Relaxed structures: Pnma Ni2Ge(100) on R-3c Al2O3(11-23)

3 cells of Ni2Ge(100) on 2 of Al2O3(11-23), with [011] along [1-100]; the film is strained by +1.6% and −1.9% in the plane and +0.5% along its normal. The learned potential PET-MAD placed the film on the substrate, for up to three pairs of terminations. DFT then relaxed up to 6 Å on each side of the interface, with the rest of the substrate held and the rest of the film rigid, and the same atoms of each slab alone.

The interface (64 Al, 30 Ge, 60 Ni and 96 O atoms), relaxed in r2SCAN+rVV10:
250
Lattice="2.2049 7.9246 0 -10.229 0 0 0 0 43.2" pbc="T T F"
Al -5.813 0.337 7.308
Al -0.699 0.337 7.308
O -7.489 0.616 7.318
O -2.375 0.616 7.318
O -6.798 3.357 7.478
O -1.683 3.357 7.478
O -6.132 5.739 7.503
O -1.018 5.739 7.503
O -4.039 3.881 7.589
O 1.076 3.881 7.589
Al -7.748 4.957 7.662
Al -2.634 4.957 7.662
O -3.515 6.601 7.735
O 1.599 6.601 7.735
O -9.819 1.463 7.816
O -4.705 1.463 7.816
Al -8.183 2.3 7.803
Al -3.068 2.3 7.803
Al -5.519 4.222 8.493
Al -0.405 4.222 8.493
Al -5.453 6.993 8.516
Al -0.339 6.993 8.516
O -7.453 4.918 9.486
O -2.339 4.918 9.486
O -8.221 2.165 9.645
O -3.106 2.165 9.645
O -6.737 7.645 9.624
O -1.623 7.645 9.624
O -6.328 0.231 9.749
O -1.214 0.231 9.749
Al -4.86 1.388 9.676
Al 0.255 1.388 9.676
O -4.831 5.72 9.79
O 0.283 5.72 9.79
Al -8.204 6.515 9.869
Al -3.09 6.515 9.869
O -5.661 3.009 9.963
O -0.547 3.009 9.963
Al -7.439 3.528 10.631
Al -2.324 3.528 10.631
Al -7.76 0.737 10.86
Al -2.645 0.737 10.86
O -9.59 1.24 11.525
O -4.476 1.24 11.525
O -8.905 4.016 11.683
O -3.791 4.016 11.683
Al -4.905 5.634 11.684
Al 0.209 5.634 11.684
O -8.23 6.443 11.683
O -3.115 6.443 11.683
O -7.023 2.07 11.917
O -1.909 2.07 11.917
Al -5.233 2.879 11.916
Al -0.119 2.879 11.916
O -6.348 4.497 11.917
O -1.233 4.497 11.917
O -5.673 7.27 12.086
O -0.558 7.27 12.086
Al -7.463 7.768 12.724
Al -2.348 7.768 12.724
Al -7.79 5.013 12.956
Al -2.676 5.013 12.956
O -4.466 5.512 13.594
O 0.649 5.512 13.594
O -5.995 0.361 13.763
O -0.881 0.361 13.763
Al -7.11 1.978 13.764
Al -1.996 1.978 13.764
O -5.32 2.788 13.763
O -0.206 2.788 13.763
O -8.553 0.841 13.998
O -3.438 0.841 13.998
O -7.023 6.339 13.998
O -1.909 6.339 13.998
Al -5.233 7.148 13.997
Al -0.119 7.148 13.997
O -7.878 3.615 14.167
O -2.763 3.615 14.167
Al -4.553 4.113 14.804
Al 0.561 4.113 14.804
Al -4.881 1.358 15.037
Al 0.234 1.358 15.037
O -6.671 1.856 15.675
O -1.556 1.856 15.675
O -5.995 4.63 15.844
O -0.881 4.63 15.844
Al -7.11 6.247 15.845
Al -1.996 6.247 15.845
O -5.32 7.057 15.844
O -0.206 7.057 15.844
O -9.228 2.683 16.078
O -4.114 2.683 16.078
Al -7.438 3.492 16.077
Al -2.323 3.492 16.077
O -8.553 5.11 16.078
O -3.438 5.11 16.078
O -7.878 7.884 16.247
O -2.763 7.884 16.247
Al -6.758 0.457 16.885
Al -1.643 0.457 16.885
Al -4.881 5.627 17.118
Al 0.234 5.627 17.118
O -6.671 6.125 17.756
O -1.556 6.125 17.756
O -8.2 0.974 17.925
O -3.086 0.974 17.925
Al -9.315 2.592 17.925
Al -4.201 2.592 17.925
O -7.525 3.401 17.925
O -2.411 3.401 17.925
O 1.007 6.952 18.147
O -5.638 1.453 18.161
O -0.531 1.458 18.157
O -4.097 6.951 18.163
Al -7.432 7.772 18.17
Al -2.313 7.769 18.19
O -4.956 4.226 18.325
O 0.148 4.22 18.317
Al -6.757 4.729 18.965
Al -1.645 4.721 18.959
Al -1.989 1.946 19.208
Al -7.09 1.961 19.201
O -8.87 2.472 19.877
O -3.764 2.459 19.895
O -8.199 5.249 19.985
O -3.071 5.241 20.02
Al 0.94 6.849 19.978
Al -4.172 6.868 19.999
O -7.516 7.713 20.013
O -2.394 7.694 20.072
O -6.296 3.277 20.222
O -1.21 3.269 20.218
Al -4.523 4.11 20.229
Al 0.578 4.11 20.208
O -5.623 5.74 20.206
O -0.528 5.725 20.201
O -2.041 0.545 20.392
O -7.13 0.587 20.402
Al -3.863 1.141 21.234
Al -8.983 1.154 21.187
Al -1.925 6.239 21.292
Al -7.008 6.325 21.269
O 1.421 6.74 21.906
Al -6.32 3.198 22.045
Al -1.258 3.17 22.047
O 0.373 4.069 22.017
O -3.743 6.696 21.951
O -4.704 4.026 22.071
Al -1.642 0.417 22.223
O -0.206 1.556 22.241
Al -6.82 0.397 22.259
O -5.339 1.464 22.294
O -6.273 7.613 22.284
O -2.619 1.985 22.39
O -7.73 2.126 22.405
O -7.15 4.853 22.417
O -1.065 7.422 22.369
O -2.105 4.769 22.546
Al 1.355 5.215 22.886
Al -3.824 5.208 22.998
Ni -0.622 6.428 24.095
Ni 0.349 1.332 24.206
Ni -8.059 3.042 24.206
Ni -5.337 0.918 24.259
Ge -3.702 2.531 24.81
Ni -2.152 4.299 24.791
Ge -6.523 5.056 24.781
Ni -4.912 6.791 24.804
Ge 1.07 7.716 24.941
Ge 0.038 3.579 25.095
Ge -2.67 6.615 25.214
Ge -7.642 1.085 25.261
Ni 1.475 5.412 25.33
Ni -5.97 2.91 25.583
Ni -3.296 0.389 25.681
Ni -4.296 4.724 25.97
Ni -7.044 7.356 26.044
Ni -1.566 2.118 26.068
Ni -0.83 5.671 26.497
Ni -5.751 0.42 26.625
Ni -8.393 3.051 26.632
Ni -4.031 2.301 27.229
Ni -6.686 4.91 27.169
Ge -2.421 4.013 27.3
Ni 0.835 7.534 27.252
Ge 0.237 1.336 27.369
Ge -5.12 6.615 27.352
Ge 1.317 5.289 27.716
Ge -3.57 0.046 27.911
Ge -6.244 2.68 27.857
Ni -7.823 0.907 27.989
Ni -0.259 3.561 27.991
Ni -2.915 6.207 27.966
Ni -1.965 1.741 28.599
Ni -4.629 4.376 28.579
Ni -7.33 6.967 28.595
Ni -5.402 0.858 29.109
Ni -8.067 3.515 29.094
Ni -0.479 6.101 29.057
Ni -9.774 1.63 29.713
Ni -2.22 4.271 29.713
Ni -4.894 6.913 29.713
Ge -3.792 2.53 29.915
Ge -6.467 5.172 29.915
Ge 1.087 7.813 29.915
Ge -7.57 1.209 30.319
Ge -0.015 3.851 30.319
Ge -2.69 6.492 30.319
Ni -3.323 0.309 30.518
Ni -5.997 2.951 30.518
Ni 1.557 5.592 30.518
Ni -1.615 2.156 31.115
Ni -4.29 4.798 31.115
Ni -6.965 7.439 31.115
Ni -5.726 0.419 31.605
Ni -8.4 3.061 31.605
Ni -0.846 5.703 31.605
Ni -4.03 2.281 32.215
Ni -6.704 4.922 32.215
Ni 0.85 7.564 32.215
Ge 0.225 1.362 32.449
Ge -2.45 4.003 32.449
Ge -5.124 6.645 32.449
Ge -3.519 0.092 32.894
Ge -6.194 2.733 32.894
Ge 1.36 5.375 32.894
Ni -7.769 0.983 33.065
Ni -0.215 3.624 33.065
Ni -2.89 6.266 33.065
Ni -1.927 1.795 33.599
Ni -4.601 4.437 33.599
Ni -7.276 7.078 33.599
Ni -5.412 0.832 34.148
Ni -8.087 3.473 34.148
Ni -0.533 6.115 34.148
Ni -9.697 1.663 34.72
Ni -2.143 4.305 34.72
Ni -4.818 6.946 34.72
Ni -3.258 0.387 35.264
Ni -5.933 3.028 35.264
Ni -8.608 5.67 35.264
Ge -7.48 1.283 35.478
Ge -3.71 2.633 35.48
Ge 0.074 3.925 35.478
Ge -6.385 5.275 35.48
Ge -2.601 6.566 35.478
Ge 1.17 7.916 35.48
Ni -1.491 2.241 35.941
Ni -4.166 4.882 35.941
Ni -6.84 7.524 35.941

The strained slab of Pnma Ni2Ge(100) alone (30 Ge and 60 Ni atoms), relaxed in r2SCAN+rVV10:
90
Lattice="2.2049 7.9246 0 -10.229 0 0 0 0 25.6" pbc="T T F"
Ni -5.264 0.894 6.934
Ni -7.939 3.536 6.934
Ni -0.385 6.177 6.934
Ge -7.493 1.277 7.329
Ge 0.061 3.918 7.329
Ge -2.614 6.559 7.331
Ge -3.709 2.557 7.41
Ge -6.384 5.199 7.41
Ge 1.17 7.841 7.41
Ni -9.714 1.671 7.655
Ni -2.16 4.312 7.655
Ni -4.835 6.955 7.655
Ni -3.249 0.309 8.164
Ni -5.924 2.951 8.164
Ni -8.599 5.592 8.164
Ni -1.641 2.125 8.746
Ni -4.315 4.768 8.746
Ni -6.991 7.409 8.747
Ni -5.753 0.42 9.3
Ni -8.428 3.062 9.3
Ni -0.873 5.703 9.3
Ni -4.017 2.263 9.807
Ni -6.691 4.905 9.806
Ni 0.863 7.546 9.807
Ge 0.238 1.368 10.022
Ge -2.437 4.01 10.022
Ge -5.112 6.651 10.022
Ge -6.262 2.635 10.42
Ge 1.293 5.277 10.42
Ge -1.382 7.918 10.42
Ni -7.831 0.912 10.716
Ni -0.276 3.553 10.716
Ni -2.951 6.195 10.716
Ni -1.989 1.67 11.277
Ni -4.664 4.311 11.277
Ni -7.339 6.953 11.277
Ni -5.364 0.852 11.78
Ni -8.039 3.494 11.78
Ni -0.484 6.135 11.78
Ni -9.773 1.614 12.399
Ni -2.218 4.256 12.399
Ni -4.893 6.897 12.399
Ge -3.791 2.514 12.6
Ge -6.466 5.156 12.6
Ge 1.089 7.797 12.6
Ge -7.568 1.193 13.004
Ge -0.014 3.835 13.004
Ge -2.689 6.476 13.004
Ni -3.321 0.293 13.204
Ni -5.996 2.935 13.204
Ni -8.671 5.576 13.204
Ni -1.614 2.14 13.801
Ni -4.289 4.782 13.801
Ni -6.963 7.423 13.801
Ni -5.724 0.404 14.291
Ni -8.399 3.045 14.291
Ni -0.845 5.687 14.291
Ni -4.028 2.265 14.901
Ni -6.703 4.906 14.901
Ni 0.851 7.548 14.901
Ge 0.227 1.346 15.135
Ge -2.448 3.987 15.135
Ge -5.123 6.629 15.135
Ge -3.518 0.076 15.58
Ge -6.193 2.717 15.58
Ge 1.362 5.359 15.58
Ni -7.768 0.967 15.751
Ni -0.214 3.609 15.751
Ni -2.888 6.25 15.751
Ni -1.925 1.78 16.285
Ni -4.6 4.421 16.285
Ni -7.275 7.063 16.285
Ni -5.411 0.816 16.834
Ni -8.086 3.457 16.834
Ni -0.531 6.099 16.834
Ni -9.696 1.647 17.406
Ni -2.142 4.289 17.406
Ni -4.816 6.93 17.406
Ni -3.257 0.371 17.95
Ni -5.932 3.012 17.95
Ni -8.606 5.654 17.95
Ge -7.479 1.268 18.163
Ge -3.709 2.618 18.166
Ge 0.075 3.909 18.163
Ge -6.383 5.259 18.166
Ge -2.599 6.551 18.163
Ge 1.171 7.901 18.166
Ni -1.489 2.225 18.627
Ni -4.164 4.866 18.627
Ni -6.839 7.508 18.627
